Relaxed structures from a DFT study of an O vacancy near the interface of amorphous HfO2 on amorphous Al2O3

They can include metastable forms and reference structures, such as a clean host or a free molecule. Learned potentials proposed many of the starting structures, and made any amorphous part.

A periodic cell (Al52Hf40O157, charge +1, net moment 1 μB), relaxed in r2SCAN:
249
Lattice="11 0 0 0 11 0 0 0 23.3476" pbc="T T T"
O 0.849 4.405 0.065
Hf 0.115 6.47 0.265
Hf 1.232 9.493 0.257
O 3.825 5.373 0.44
O 9.795 3.005 0.499
Hf 4.742 2.369 0.56
O 7.153 7.19 0.603
Hf 4.787 9.721 0.562
Hf 8.239 1.843 0.821
O 1.817 7.555 1.081
Hf 8.141 8.854 1.119
O 4.517 7.707 1.174
O 10.049 8.063 1.196
O 7.603 4.876 1.48
O 8.63 10.961 1.454
O 3.156 9.99 1.652
O 6.354 9.767 1.764
Hf 5.449 5.854 1.852
O 1.339 1.887 1.961
O 5.171 3.82 1.985
O 10.331 5.546 1.969
O 4.428 1.28 2.122
Hf 0.266 3.595 2.106
O 0.82 9.84 2.289
O 7.1 1.766 2.599
Hf 2.982 8.105 2.82
Hf 2.499 0.678 2.91
O 1.732 4.513 2.972
Hf 8.583 5.21 3.188
Hf 10.761 8.325 3.167
O 8.509 9.041 3.177
O 3.986 6.421 3.293
O 6.766 6.472 3.369
Hf 7.477 10.908 3.351
O 9.668 3.415 3.467
Hf 5.333 2.679 3.721
O 1.405 7.27 3.701
O 9.473 6.913 4.165
O 3.554 1.891 4.251
O 7.232 4.027 4.31
O 3.431 9.358 4.298
O 9.009 0.597 4.492
O 1.353 0.838 4.562
O 4.546 4.327 4.593
Hf 2.585 5.281 4.554
Hf 7.469 7.928 4.694
O 6.457 9.831 4.746
O 10.807 9.158 4.975
Hf 8.456 2.567 5.057
O 6.491 1.652 5.183
Hf 10.802 0.111 5.511
O 1.926 3.598 5.561
O 5.617 7.647 5.591
Hf 5.658 5.624 5.702
O 7.65 6.196 5.899
Hf 4.635 9.413 5.882
O 1.227 6.083 6.017
O 4.205 0.357 6.131
O 9.951 5.068 6.124
Hf 10.419 7.182 6.113
Hf 2.639 1.702 6.159
O 10.312 2.125 6.205
O 8.603 8.621 6.188
O 3.735 6.052 6.373
O 1.426 0.045 6.906
O 8.066 3.172 6.937
Hf 0.588 4.144 6.97
O 4.36 2.876 7.05
Hf 5.69 1.296 7.196
O 0.846 8.221 7.318
O 9.896 10.636 7.397
Hf 8.352 5.113 7.522
O 7.733 0.819 7.55
O 6.194 5.035 7.562
Hf 7.915 9.834 7.559
O 5.873 10.112 7.612
Hf 2.465 6.989 7.664
O 3.633 8.75 7.667
O 1.581 2.479 7.847
O 9.541 6.91 7.891
Hf 9.42 1.815 8.101
O 10.04 3.822 8.438
O 1.46 5.332 8.38
Hf 0.616 9.95 8.38
O 3.848 0.796 8.666
Hf 4.877 4.015 8.719
O 6.017 2.34 8.975
O 4.095 5.896 9.3
Hf 4.252 9.902 9.335
O 10.978 0.82 9.381
O 8.37 9.24 9.357
Hf 2.201 1.657 9.607
O 8.331 5.468 9.574
O 3.139 3.527 9.703
O 2.115 10.329 9.746
O 2.204 7.334 9.877
Hf 9.412 7.331 9.879
O 10.966 8.681 9.942
O 8.849 2.173 10.015
O 5.77 8.425 9.954
Hf 2.138 5.24 10.27
O 5.812 10.906 10.387
Hf 9.558 4.048 10.53
O 0.745 3.794 10.563
O 5.579 3.949 10.832
Hf 5.613 1.842 10.907
Hf 4.53 7.127 10.858
O 10.511 6.045 11.014
Hf 7.215 9.589 11.043
O 3.713 1.511 11.237
O 3.635 8.944 11.205
Hf 10.174 0.837 11.297
Hf 1.517 8.889 11.342
O 8.341 7.859 11.49
O 1.277 1.441 11.582
O 8.222 0.249 11.769
O 3.172 5.957 11.984
O 6.115 6.468 12.036
O 10.151 2.679 12.142
O 8.22 4.41 12.073
Al 6.484 4.723 12.083
O 10.981 10.114 12.105
Al 0.859 3.166 12.221
Al 2.741 1.2 12.711
O 6.481 2.049 12.728
Al 10.72 6.266 12.773
O 1.093 7.445 12.83
Al 7.462 7.31 12.962
O 6.801 9.074 12.987
O 0.616 4.764 13.106
O 2.131 10.442 13.222
Al 8.115 1.291 13.346
O 2.236 2.902 13.353
O 4.269 0.616 13.605
O 9.037 6.326 13.568
Al 2.699 6.601 13.597
O 9.807 0.694 13.704
O 6.546 4.528 13.877
Al 0.336 10.647 13.866
Al 8.34 4.497 13.975
O 3.536 8.167 13.984
Al 5.634 1.501 14.205
Al 3.594 10.002 14.245
O 8.617 2.768 14.329
O 4.355 5.798 14.482
O 7.019 0.429 14.557
Al 1.514 4.08 14.653
O 6.73 7.285 14.731
Al 6.815 9.662 14.662
O 0.872 1.177 14.879
Al 10.223 2.085 14.905
Al 4.872 7.471 14.995
Al 5.351 4.532 15.148
O 1.934 5.827 15.051
O 10.813 9.616 15.209
O 10.835 3.773 15.346
O 5.16 9.47 15.304
O 5.26 2.698 15.477
O 8.202 9.158 15.644
O 8.401 5.157 15.789
O 3.143 10.867 15.761
Al 8.197 7.267 15.855
Al 2.203 1.35 16.016
O 2.418 3.192 15.959
O 9.967 7.027 16.163
O 9.703 1.187 16.352
Al 10.237 5.155 16.397
Al 9.324 10.384 16.36
Al 0.041 8.395 16.459
O 4.27 7.26 16.66
Al 2.308 6.247 16.774
O 5.843 4.801 16.9
Al 4.338 10.297 17.009
O 1.619 7.897 17.097
Al 5.573 2.337 17.251
O 0.723 5.493 17.312
Al 7.629 4.689 17.351
O 5.421 0.639 17.535
O 7.317 2.826 17.549
O 7.35 7.12 17.453
Al 8.641 1.664 17.628
O 10.308 9.578 17.624
O 8.086 0.006 17.704
O 2.523 1.549 17.736
Al 2.521 3.379 17.74
Al 5.597 7.573 17.771
O 9.565 4.362 17.924
O 3.172 5.14 17.904
O 5.474 9.276 17.989
O 2.905 10.071 18.149
O 4.371 3.109 18.423
Al 4.883 4.944 18.454
Al 2.111 8.629 18.623
Al 6.749 10.338 18.625
O 1.103 3.468 18.839
Al 0.183 5.037 18.972
O 7.623 5.179 19.099
O 5.338 6.544 19.137
Al 2.61 0.498 19.215
O 9.444 2.015 19.21
Al 10.665 10.249 19.211
Al 7.984 7.046 19.263
O 0.773 0.597 19.377
O 9.697 6.986 19.52
O 7.508 8.894 19.481
Al 8.784 3.909 19.584
O 0.733 8.955 19.687
Al 0.253 2.265 19.797
O 3.102 7.859 19.819
O 1.107 6.242 19.912
O 6.761 0.352 20.179
O 5.362 4.398 20.22
Al 3.96 3.152 20.316
O 2.698 1.869 20.435
O 3.865 10.588 20.41
O 10.267 4.242 20.467
Al 0.019 7.539 20.476
O 9.505 10.671 20.45
Al 8.349 1.172 20.588
O 7.844 2.931 20.736
Al 2.713 6.267 20.673
Al 5.775 6.037 20.925
O 2.971 4.49 20.99
O 7.258 7.015 21.003
Al 3.973 8.845 21.031
Al 5.248 0.378 21.221
O 5.121 2.202 21.247
Al 7.193 8.752 21.207
O 0.341 2.361 21.599
Al 6.405 3.413 21.562
O 4.349 6.894 21.614
O 5.604 9.344 21.754
Al 1.92 1.691 22.058
O 0.101 8.078 22.188
Al 9.595 10.476 22.223
O 8.657 0.983 22.34
Al 10.444 3.817 22.322
O 6.499 5.02 22.309
O 1.968 6.291 22.335
O 8.306 9.283 22.463
O 3.118 8.857 22.62
O 1.656 0.148 22.732
O 9.52 5.483 22.671
Al 2.571 4.558 22.796
O 4.941 0.477 22.989
O 2.959 2.79 23.028
O 6.648 2.602 23.219
Al 7.84 5.691 23.253
Al 3.343 7.072 23.25

A periodic cell (Al52Hf40O157, charge -1, net moment 1 μB), relaxed in r2SCAN:
249
Lattice="11 0 0 0 11 0 0 0 23.3476" pbc="T T T"
Al 7.768 5.717 0.007
Al 3.314 7.2 0.015
O 0.763 4.55 0.135
Hf 0.035 6.616 0.194
Hf 4.696 2.281 0.415
O 9.716 3.054 0.536
O 3.751 5.489 0.526
Hf 1.403 9.578 0.473
O 7.153 7.272 0.606
Hf 8.198 1.839 0.833
Hf 8.064 8.959 1.119
Hf 4.449 10.01 1.079
O 1.752 7.594 1.15
O 10.074 8.255 1.188
O 4.417 7.869 1.34
O 8.64 10.998 1.507
O 7.452 4.968 1.603
O 1.056 1.919 1.697
O 6.342 9.853 1.838
O 5.048 3.765 1.929
Hf 5.3 5.829 1.899
O 4.365 1.177 1.989
O 10.165 5.63 2.025
Hf 0.089 3.779 2.141
O 1.073 9.804 2.513
O 7.052 1.774 2.625
Hf 2.411 0.693 2.833
O 1.657 4.421 3.041
Hf 2.858 8.141 3.034
O 3.699 10.034 3.026
Hf 10.673 8.3 3.168
O 8.446 9.042 3.198
Hf 8.442 5.267 3.314
O 3.865 6.363 3.306
Hf 7.368 10.901 3.389
O 9.55 3.476 3.527
O 6.599 6.478 3.502
Hf 5.291 2.684 3.664
O 1.181 7.145 3.689
O 3.508 1.882 4.17
O 9.417 6.965 4.201
O 7.091 3.98 4.346
O 8.966 0.57 4.5
O 1.265 0.908 4.488
O 4.509 4.313 4.551
Hf 2.564 5.275 4.565
Hf 7.451 7.942 4.745
O 6.371 9.77 4.773
Hf 8.39 2.519 5.05
O 10.771 9.16 4.992
O 3.128 8.411 5.051
O 6.44 1.575 5.155
Hf 10.765 0.115 5.494
O 1.906 3.588 5.57
Hf 5.698 5.58 5.648
O 7.728 6.076 5.783
O 5.724 7.604 5.857
Hf 4.578 9.3 5.965
O 4.133 0.281 6.089
Hf 2.608 1.687 6.097
O 10.037 5.106 6.133
O 1.301 6.101 6.057
Hf 10.495 7.214 6.109
O 10.276 2.1 6.187
O 8.576 8.611 6.24
O 3.801 5.84 6.502
O 1.401 0.051 6.856
O 8.091 3.189 6.91
O 4.327 2.841 6.97
Hf 0.631 4.173 7.008
Hf 5.631 1.251 7.166
O 0.882 8.236 7.339
O 9.88 10.643 7.415
O 7.707 0.838 7.505
O 6.267 5.027 7.533
Hf 8.406 5.123 7.494
Hf 2.546 6.992 7.626
Hf 7.888 9.849 7.576
O 5.848 10.133 7.674
O 1.586 2.47 7.836
O 3.682 8.727 7.832
O 9.574 6.934 7.879
Hf 9.406 1.817 8.076
O 10.056 3.825 8.423
O 1.479 5.384 8.407
Hf 0.627 9.963 8.371
Hf 4.843 4.06 8.589
O 3.847 0.821 8.668
O 5.972 2.388 8.9
O 4.098 5.926 9.298
O 10.979 0.847 9.373
O 8.37 9.258 9.367
Hf 4.267 9.954 9.401
Hf 2.193 1.683 9.607
O 8.358 5.494 9.552
O 3.165 3.54 9.685
O 2.109 10.363 9.753
Hf 9.42 7.351 9.873
O 10.974 8.702 9.934
O 8.835 2.198 9.992
O 2.226 7.348 9.951
O 5.778 8.472 10.006
Hf 2.166 5.262 10.287
O 5.848 10.97 10.403
Hf 9.569 4.066 10.511
O 0.771 3.806 10.554
O 5.602 4.01 10.775
Hf 5.582 1.924 10.851
Hf 4.514 7.163 10.861
O 10.522 6.064 11.008
Hf 7.225 9.619 11.06
O 3.704 1.521 11.246
O 3.637 8.991 11.239
Hf 10.176 0.856 11.289
Hf 1.519 8.909 11.353
O 8.359 7.886 11.498
O 1.27 1.461 11.586
O 8.234 0.28 11.763
O 8.232 4.442 12.04
Al 6.5 4.772 12.038
O 3.2 5.96 12.012
O 6.122 6.514 12.019
O 10.149 2.708 12.113
O 10.962 10.129 12.103
Al 0.857 3.189 12.22
Al 2.728 1.219 12.721
O 6.451 2.079 12.682
Al 10.736 6.284 12.769
O 1.106 7.461 12.836
Al 7.465 7.339 12.971
O 6.811 9.104 12.998
O 0.625 4.781 13.1
O 2.113 10.459 13.2
Al 8.102 1.334 13.318
O 2.228 2.918 13.356
O 9.054 6.341 13.556
Al 2.73 6.614 13.627
O 4.227 0.65 13.652
O 9.801 0.73 13.685
O 6.562 4.603 13.834
Al 0.321 10.668 13.866
Al 8.351 4.542 13.953
O 3.528 8.202 13.999
Al 5.609 1.554 14.184
O 8.61 2.809 14.29
Al 3.558 10.021 14.253
O 7.005 0.482 14.521
O 4.356 5.879 14.493
Al 1.511 4.08 14.671
O 6.74 7.299 14.734
Al 6.823 9.72 14.665
O 0.854 1.194 14.879
Al 10.202 2.107 14.907
Al 4.886 7.542 15.023
Al 5.378 4.622 15.119
O 1.933 5.831 15.066
O 10.815 9.626 15.207
O 10.82 3.793 15.327
O 5.17 9.503 15.296
O 5.212 2.82 15.369
O 8.219 9.172 15.608
O 8.405 5.191 15.779
O 3.039 10.782 15.773
Al 8.199 7.287 15.875
Al 2.182 1.328 16.035
O 2.39 3.187 15.985
O 9.974 7.061 16.188
O 9.638 1.201 16.322
Al 10.223 5.157 16.416
Al 9.32 10.402 16.351
Al 0.048 8.438 16.495
O 4.324 7.374 16.692
Al 2.24 6.229 16.807
O 5.854 4.879 16.87
Al 4.351 10.288 16.987
Al 5.494 2.403 17.138
O 1.616 7.899 17.139
O 5.265 0.737 17.257
Al 7.64 4.618 17.317
O 0.702 5.467 17.333
O 7.239 2.82 17.357
O 7.363 7.174 17.478
Al 8.514 1.637 17.577
O 10.35 9.684 17.632
O 8.017 10.957 17.613
O 2.48 1.538 17.742
Al 2.531 3.376 17.78
Al 5.627 7.636 17.821
O 9.559 4.312 17.895
O 3.192 5.172 17.88
O 5.561 9.356 18.05
O 2.968 10.056 18.189
O 4.406 3.165 18.402
Al 4.907 4.98 18.445
Al 2.131 8.639 18.67
Al 6.931 10.216 18.744
O 1.155 3.528 18.944
Al 0.138 5.038 19.017
O 9.152 2.024 19.145
O 7.616 5.099 19.052
Al 2.711 0.501 19.244
O 5.337 6.579 19.171
Al 8.03 6.937 19.244
Al 10.716 10.355 19.245
O 9.768 6.766 19.362
O 7.752 8.838 19.517
O 0.883 0.61 19.56
Al 8.822 3.817 19.582
O 0.684 8.946 19.654
O 1.158 6.236 19.906
O 3.094 7.92 19.922
O 6.757 0.425 20.108
Al 1.011 2.292 20.204
O 2.765 1.999 20.275
O 5.368 4.434 20.262
Al 3.991 3.215 20.395
Al 10.984 7.489 20.367
O 9.506 10.764 20.434
O 10.263 4.239 20.536
O 3.821 10.655 20.503
Al 8.319 1.26 20.569
Al 2.708 6.325 20.765
O 7.86 3.025 20.87
Al 5.744 6.091 20.985
O 7.305 6.962 20.98
O 3.002 4.549 21.122
Al 4.023 8.899 21.117
Al 7.315 8.701 21.231
Al 5.314 0.291 21.262
O 5.09 2.237 21.412
O 5.719 9.374 21.459
Al 6.407 3.481 21.648
O 4.353 6.989 21.715
O 0.48 2.423 21.91
O 10.845 7.933 22.048
Al 9.63 10.611 22.19
O 8.567 1.016 22.341
Al 10.378 3.884 22.361
O 6.399 5.091 22.406
O 1.951 6.404 22.395
O 8.401 9.345 22.473
O 9.419 5.485 22.748
O 3.148 9.026 22.728
Al 2.509 4.597 22.896
O 0.188 10.951 22.939
O 5.113 0.361 23.038
O 2.836 2.821 23.215
Al 1.352 1.546 23.295
O 6.643 2.698 23.295

A periodic cell (Al52Hf40O157, charge -2), relaxed in r2SCAN:
249
Lattice="11 0 0 0 11 0 0 0 23.3476" pbc="T T T"
Al 3.33 7.01 0.027
Al 1.515 1.53 0.088
O 0.774 4.481 0.165
Hf 0.071 6.562 0.192
Hf 4.722 2.096 0.518
Hf 5.021 9.416 0.548
Hf 1.621 9.632 0.502
O 9.738 3.061 0.614
O 3.638 5.322 0.632
Hf 8.263 1.826 0.802
O 4.877 7.437 0.938
Hf 8.346 9.03 1.046
O 1.895 7.601 1.165
O 10.227 8.262 1.196
O 8.752 0.017 1.486
O 7.383 5.295 1.527
O 3.454 9.736 1.727
O 1.104 1.972 1.799
O 6.519 9.736 1.77
O 5.156 3.621 1.862
O 10.157 5.649 1.995
Hf 5.171 5.653 2.057
O 4.551 1.134 2.216
Hf 0.151 3.767 2.186
O 1.109 9.802 2.549
O 7.173 1.805 2.63
Hf 2.631 0.557 2.928
O 1.662 4.604 3.034
Hf 8.464 5.345 3.239
O 3.792 6.643 3.228
Hf 2.752 8.331 3.229
Hf 10.641 8.373 3.213
O 8.539 9.086 3.193
Hf 7.43 10.923 3.366
O 9.567 3.556 3.54
O 6.599 6.523 3.534
Hf 5.339 2.681 3.672
O 1.161 7.246 3.798
O 3.536 1.981 4.202
O 4.585 4.565 4.22
O 9.414 6.995 4.191
O 3.397 9.989 4.206
O 7.111 4.04 4.315
O 8.983 0.603 4.497
O 1.296 0.979 4.455
Hf 2.565 5.438 4.55
Hf 7.431 8.01 4.728
O 6.343 9.818 4.657
Hf 8.422 2.575 5.021
O 10.784 9.227 5.024
O 6.474 1.615 5.149
Hf 10.813 0.198 5.486
O 1.911 3.701 5.538
Hf 5.753 5.663 5.594
O 7.733 6.188 5.81
O 5.638 7.675 5.779
Hf 4.468 9.415 5.889
Hf 2.595 1.785 6.064
O 1.307 6.146 6.074
Hf 10.51 7.277 6.136
O 10.299 2.153 6.164
O 10.052 5.19 6.153
O 8.547 8.704 6.213
O 4.098 0.398 6.256
O 3.886 5.618 6.624
O 4.35 2.921 6.787
O 1.411 0.122 6.851
O 8.127 3.253 6.873
Hf 0.667 4.265 7.012
Hf 5.652 1.346 7.175
O 0.902 8.288 7.345
O 9.896 10.707 7.419
O 6.326 5.113 7.507
Hf 8.423 5.185 7.501
Hf 2.644 7.088 7.506
O 7.713 0.907 7.554
Hf 7.892 9.917 7.588
O 5.857 10.18 7.6
O 1.635 2.556 7.831
O 3.66 8.856 7.817
O 9.558 7.03 7.882
Hf 9.429 1.874 8.065
Hf 4.718 4.246 8.336
O 10.083 3.88 8.421
O 1.494 5.497 8.401
Hf 0.654 10.023 8.368
O 3.953 0.991 8.818
O 5.939 2.621 8.778
O 4.08 6.068 9.262
O 0.002 0.921 9.364
O 8.365 9.3 9.375
Hf 4.289 10.047 9.402
O 8.39 5.552 9.551
Hf 2.179 1.784 9.652
O 3.236 3.619 9.652
O 2.135 10.455 9.739
Hf 9.446 7.413 9.886
O 10.997 8.761 9.923
O 8.842 2.248 9.971
O 5.756 8.544 9.999
O 2.243 7.425 10.103
Hf 2.184 5.328 10.264
O 5.891 0.075 10.372
O 0.847 3.797 10.543
Hf 9.574 4.108 10.501
Hf 5.444 2.075 10.693
O 5.569 4.095 10.815
Hf 4.478 7.246 10.879
O 10.555 6.088 11.003
Hf 7.207 9.676 11.052
Hf 10.171 0.887 11.274
O 3.627 1.618 11.302
O 3.664 9.112 11.262
Hf 1.54 8.961 11.379
O 8.377 7.936 11.504
O 1.226 1.465 11.621
O 8.25 0.298 11.74
O 8.232 4.495 12.022
Al 6.495 4.838 12.029
O 3.219 5.955 12.021
O 6.117 6.582 12.022
O 10.137 2.755 12.087
O 10.929 10.142 12.091
Al 0.845 3.215 12.226
O 6.393 2.06 12.572
Al 2.68 1.22 12.75
Al 10.743 6.309 12.771
O 1.111 7.484 12.867
Al 7.47 7.381 12.964
O 6.802 9.135 12.995
O 0.606 4.795 13.11
O 2.075 10.442 13.201
Al 8.056 1.362 13.256
O 2.18 2.908 13.393
O 9.057 6.366 13.559
Al 2.727 6.597 13.63
O 4.168 0.638 13.673
O 9.78 0.754 13.652
O 6.562 4.62 13.816
Al 0.275 10.66 13.848
Al 8.349 4.555 13.922
O 3.536 8.189 13.986
Al 5.571 1.568 14.081
Al 3.531 10.001 14.248
O 8.579 2.816 14.255
O 6.97 0.513 14.477
O 4.344 5.879 14.503
Al 1.485 4.045 14.689
O 6.741 7.285 14.724
Al 6.811 9.756 14.654
O 0.811 1.147 14.908
Al 10.152 2.079 14.902
Al 4.898 7.538 15.017
Al 5.369 4.612 15.084
O 1.927 5.789 15.069
O 10.782 9.588 15.173
O 5.177 2.817 15.296
O 10.792 3.754 15.321
O 5.173 9.493 15.298
O 8.199 9.162 15.584
O 8.399 5.167 15.771
O 2.99 10.69 15.786
Al 8.191 7.266 15.864
Al 2.159 1.254 16.042
O 2.358 3.126 15.999
O 9.973 7.025 16.179
O 9.542 1.138 16.288
Al 10.2 5.113 16.418
Al 0.057 8.396 16.447
Al 9.311 10.343 16.35
O 4.355 7.403 16.694
O 5.849 4.843 16.832
Al 2.201 6.153 16.808
Al 4.363 10.207 16.977
Al 5.442 2.355 17.053
O 1.603 7.83 17.115
O 5.2 0.702 17.174
O 7.191 2.735 17.279
Al 7.626 4.512 17.262
O 0.689 5.376 17.335
O 7.385 7.201 17.487
Al 8.427 1.531 17.564
O 10.385 9.64 17.602
O 2.457 1.46 17.747
O 8.017 10.831 17.689
Al 2.528 3.304 17.781
Al 5.649 7.619 17.828
O 9.556 4.224 17.875
O 3.187 5.132 17.872
O 5.596 9.334 18.122
O 2.971 9.966 18.192
O 4.384 3.11 18.349
Al 4.91 4.928 18.41
Al 2.113 8.552 18.653
Al 7.017 10.052 18.892
O 1.184 3.436 18.983
Al 0.12 4.92 19.014
O 7.58 5.005 18.973
O 9.082 1.98 19.098
O 5.366 6.522 19.145
Al 2.735 0.411 19.227
Al 8.009 6.84 19.242
Al 10.745 10.286 19.219
O 9.751 6.623 19.303
O 0.921 0.516 19.602
Al 8.787 3.752 19.557
O 0.657 8.838 19.641
O 7.734 8.686 19.738
O 1.133 6.126 19.9
O 3.08 7.808 19.876
O 6.767 0.314 20.191
O 5.322 4.356 20.218
O 2.813 1.875 20.281
Al 1.059 2.204 20.269
Al 10.937 7.366 20.326
O 9.512 10.757 20.339
Al 3.977 3.151 20.385
Al 8.314 1.233 20.546
O 10.248 4.09 20.535
O 3.934 10.514 20.47
O 7.774 2.974 20.81
Al 2.678 6.213 20.761
Al 5.72 5.966 20.944
O 7.343 6.703 20.955
O 2.945 4.425 21.135
Al 4.056 8.742 21.054
Al 5.298 0.334 21.246
O 5.076 2.174 21.403
O 4.292 6.79 21.639
Al 7.399 8.397 21.553
Al 6.378 3.402 21.684
O 5.718 9.082 21.746
O 0.561 2.343 21.992
O 10.692 7.723 21.994
Al 9.746 10.674 22.078
O 8.786 1.141 22.281
Al 10.399 3.805 22.39
O 6.338 5.003 22.412
O 1.931 6.32 22.399
O 8.462 9.558 22.437
O 3.183 8.872 22.641
O 9.438 5.376 22.74
Al 2.499 4.479 22.918
O 0.271 10.702 22.878
O 5.196 0.254 23.016
Al 7.758 5.777 23.18
O 6.648 2.569 23.283
O 2.925 2.756 23.269
O 7.507 7.533 23.335

A periodic cell (Al52Hf40O157, charge +2), relaxed in HSE06:
249
Lattice="11 0 0 0 11 0 0 0 23.3476" pbc="T T T"
O 3.164 2.841 0.012
Hf 0.084 6.765 0.022
O 0.84 4.605 0.057
Al 7.996 5.522 0.081
Hf 4.952 9.548 0.504
Hf 4.859 2.185 0.558
Hf 1.458 9.79 0.64
O 3.522 5.481 0.666
O 7.913 7.15 0.685
Hf 8.389 2.039 0.968
O 10.388 2.578 0.971
O 10.433 8.623 0.99
Hf 8.335 9.011 1.039
O 1.813 7.694 1.104
O 1.425 0.756 1.179
O 4.472 7.654 1.312
O 8.692 0.116 1.543
O 8.265 4.423 1.499
O 3.333 9.986 1.639
O 6.514 9.724 1.678
O 5.292 3.728 1.92
O 10.529 6.13 1.95
Hf 0.027 4.18 2.124
O 4.564 1.188 2.255
Hf 4.869 5.668 2.253
O 7.196 1.825 2.708
O 1.156 9.62 2.711
Hf 2.857 8.259 2.892
Hf 2.687 0.493 3.033
O 1.685 4.393 3
Hf 10.715 8.108 3.096
O 8.591 8.995 3.112
O 6.605 6.402 3.151
Hf 7.516 10.916 3.3
Hf 8.293 5.209 3.406
O 3.781 6.647 3.615
Hf 5.359 2.633 3.714
O 9.676 3.684 3.662
O 1.366 7.156 3.781
O 4.527 4.503 4.237
O 9.392 6.863 4.18
O 3.423 9.708 4.214
O 3.536 1.945 4.265
O 1.298 0.932 4.442
O 7.08 3.946 4.364
O 9.007 0.56 4.504
Hf 2.409 5.384 4.624
Hf 7.393 7.933 4.599
O 6.39 9.789 4.589
O 10.761 9.05 4.937
Hf 8.465 2.509 5.08
O 6.486 1.602 5.207
Hf 10.826 0.038 5.441
O 5.551 7.637 5.544
O 1.873 3.653 5.597
Hf 5.545 5.615 5.705
O 7.564 6.097 5.666
Hf 4.657 9.49 5.869
Hf 2.589 1.75 6.138
O 1.171 6.13 6.105
Hf 10.373 7.268 6.143
O 8.46 8.632 6.091
O 4.168 0.41 6.16
O 10.269 2.065 6.191
O 9.938 5.166 6.221
O 3.657 5.969 6.403
O 1.404 0.049 6.816
O 8.057 3.192 6.912
O 4.417 2.971 6.977
Hf 0.57 4.188 7.044
Hf 5.685 1.338 7.211
O 9.897 10.584 7.339
O 0.822 8.245 7.353
Hf 8.33 5.137 7.516
O 5.887 10.12 7.503
O 7.733 0.814 7.59
O 6.196 5.137 7.561
O 3.638 8.772 7.623
Hf 7.935 9.829 7.562
Hf 2.443 7.028 7.725
O 1.582 2.485 7.848
O 9.367 7.057 7.861
Hf 9.43 1.798 8.109
O 10.02 3.807 8.428
O 1.451 5.358 8.427
Hf 0.62 9.997 8.39
O 3.891 0.846 8.671
Hf 4.887 4.071 8.72
O 6.025 2.404 8.959
O 4.098 5.94 9.315
Hf 4.263 9.93 9.332
O 10.96 0.811 9.359
O 8.38 9.281 9.373
O 8.382 5.48 9.548
Hf 2.232 1.706 9.634
O 3.166 3.569 9.687
O 2.143 10.37 9.713
O 2.189 7.356 9.865
Hf 9.425 7.361 9.884
O 5.775 8.467 9.921
O 10.978 8.722 9.93
O 8.876 2.178 10.021
Hf 2.148 5.271 10.315
O 5.833 10.938 10.35
O 0.793 3.771 10.545
Hf 9.586 4.051 10.535
O 5.595 3.979 10.823
Hf 5.628 1.874 10.896
Hf 4.576 7.157 10.869
O 10.551 6.053 10.989
Hf 7.224 9.617 11.052
O 3.728 1.545 11.238
O 3.649 8.968 11.17
Hf 10.184 0.853 11.319
Hf 1.531 8.913 11.353
O 8.367 7.886 11.481
O 1.299 1.441 11.568
O 8.236 0.263 11.77
O 8.237 4.409 12.044
O 3.222 5.995 11.978
O 6.163 6.487 12.01
O 10.185 2.709 12.126
Al 6.51 4.739 12.078
O 0.011 10.13 12.098
Al 0.89 3.168 12.221
Al 2.764 1.198 12.715
O 6.489 2.054 12.712
Al 10.768 6.269 12.758
O 1.133 7.457 12.802
Al 7.505 7.316 12.963
O 6.818 9.076 12.975
O 0.707 4.788 13.055
O 2.16 10.445 13.209
Al 8.129 1.3 13.349
O 2.251 2.881 13.358
O 9.083 6.31 13.527
O 4.292 0.613 13.592
Al 2.76 6.607 13.609
O 9.851 0.721 13.662
O 6.58 4.547 13.858
Al 0.369 10.656 13.867
Al 8.375 4.501 13.956
O 3.588 8.18 13.978
Al 5.651 1.504 14.198
Al 3.623 10.007 14.248
O 8.637 2.771 14.303
O 7.037 0.426 14.533
O 4.4 5.823 14.481
Al 1.554 4.074 14.655
O 6.779 7.294 14.714
Al 6.856 9.654 14.656
O 0.893 1.163 14.904
Al 10.239 2.081 14.91
O 1.984 5.821 15.035
Al 4.922 7.486 15.011
Al 5.394 4.549 15.143
O 10.848 9.584 15.157
O 10.858 3.777 15.268
O 5.207 9.479 15.307
O 5.264 2.716 15.443
O 8.254 9.138 15.606
O 8.444 5.16 15.762
O 3.182 10.855 15.758
Al 8.235 7.255 15.867
Al 2.25 1.35 16.012
O 2.445 3.195 15.972
O 10.018 7.017 16.135
O 9.673 1.164 16.324
Al 9.341 10.37 16.34
Al 10.266 5.136 16.364
Al 0.089 8.393 16.428
O 4.333 7.295 16.676
Al 2.341 6.205 16.77
O 5.9 4.808 16.872
Al 4.433 10.291 16.983
O 1.653 7.856 17.097
Al 5.587 2.351 17.224
Al 7.69 4.573 17.292
O 0.783 5.397 17.254
O 7.33 2.77 17.422
O 7.36 7.123 17.436
O 5.398 0.677 17.545
Al 8.613 1.589 17.64
O 10.418 9.648 17.565
O 2.631 1.54 17.713
O 8.086 10.922 17.665
Al 2.65 3.372 17.759
Al 5.645 7.6 17.796
O 9.626 4.253 17.852
O 3.264 5.153 17.9
O 5.569 9.306 18.009
O 3.021 10.026 18.146
O 4.498 3.168 18.463
Al 4.997 4.966 18.47
Al 2.195 8.601 18.602
Al 6.866 10.283 18.728
O 1.276 3.46 18.933
Al 0.221 4.916 18.884
O 7.635 5.029 19.027
Al 10.81 10.353 19.124
Al 2.845 0.473 19.175
O 9.282 1.951 19.214
O 5.434 6.564 19.184
O 9.681 6.841 19.178
Al 7.947 6.904 19.211
O 1.006 0.558 19.494
Al 8.852 3.758 19.539
O 7.566 8.82 19.519
O 0.747 8.923 19.585
O 1.142 6.192 19.809
O 3.136 7.864 19.873
Al 10.949 7.445 20.112
Al 1.149 2.199 20.153
O 6.889 0.325 20.324
O 2.89 1.916 20.288
O 10.313 4.32 20.381
O 5.376 4.456 20.368
O 4.039 10.578 20.424
O 9.6 10.622 20.363
Al 4.016 3.235 20.451
Al 8.565 1.192 20.75
Al 2.672 6.286 20.732
O 7.943 2.976 20.876
O 7.332 6.924 21.003
Al 5.782 6.06 21.074
Al 3.999 8.856 21.073
Al 5.33 0.491 21.227
O 2.919 4.513 21.183
Al 7.247 8.665 21.219
O 5.169 2.272 21.411
Al 6.508 3.458 21.677
O 4.287 6.841 21.734
O 0.496 2.458 21.803
O 10.534 8.007 21.756
Al 9.973 9.724 21.809
O 5.649 9.071 21.862
Al 10.663 4.037 22.077
O 1.818 6.618 22.272
O 8.328 9.443 22.387
O 9.203 1.296 22.491
O 6.544 5.047 22.511
O 0.254 10.621 22.591
O 9.616 5.356 22.696
O 3.125 9.001 22.663
O 5.082 0.335 22.987
Al 2.589 4.403 22.971
Al 0.075 1.331 23.172
O 6.8 2.535 23.257
Al 3.24 7.141 23.313
